Relaxed surfaces of NiO2K2 (I4/mmm)

Miller indices refer to the conventional cell with roughly a = 4.0 Å, c = 12.8 Å. A slab's termination, or an adsorbate's site, needn't be the most stable one. Unless it was free, the lattice is the bulk crystal's, which may come from another functional.

A (110) slab with H added as an adsorbate (1 H, 8 K, 4 Ni and 8 O atoms, net moment 1 μB), relaxed in r2SCAN+U with the first 5 atoms held:
21
Lattice="5.5341 0 0 -2.767 6.4225 0 0 0 23.8611" pbc="T T F"
Ni 0.001 0 6.537
K 2.768 2.072 6.543
K 0.001 4.351 6.544
O 0.001 1.696 6.596
O 2.768 4.727 6.595
O 0 4.73 9.245
Ni 2.768 0.004 9.271
O 2.768 1.703 9.306
K 0.001 2.014 9.32
K 2.768 4.415 9.302
K 0 4.434 12.046
O 2.767 4.707 12.039
O 0.001 1.682 12.109
K 2.768 1.984 12.077
Ni 2.768 6.404 12.068
O 0.001 4.629 14.704
K 0.005 2.103 14.775
K 2.769 4.515 14.77
Ni 0.003 6.343 14.91
O 2.769 1.765 15.124
H 2.784 1.855 16.086

A (110) slab (8 K, 4 Ni and 8 O atoms), relaxed in r2SCAN+U with the first 5 atoms held:
20
Lattice="5.5341 0 0 -2.767 6.4225 0 0 0 23.8611" pbc="T T F"
Ni 0.001 0 6.537
K 2.768 2.072 6.543
K 0.001 4.351 6.544
O 0.001 1.696 6.596
O 2.768 4.727 6.595
O 2.768 1.697 9.268
K 0.001 2.002 9.315
K 2.768 4.416 9.315
O 0.001 4.724 9.271
Ni 0.001 6.422 9.267
K 2.768 2.002 12.05
O 0.001 1.695 12.094
K 0.001 4.415 12.05
O 2.768 4.72 12.096
Ni 2.768 6.419 12.099
O 2.767 1.693 14.772
K 0 2.069 14.821
K 2.768 4.348 14.825
O 0 4.723 14.772
Ni 0 6.42 14.822
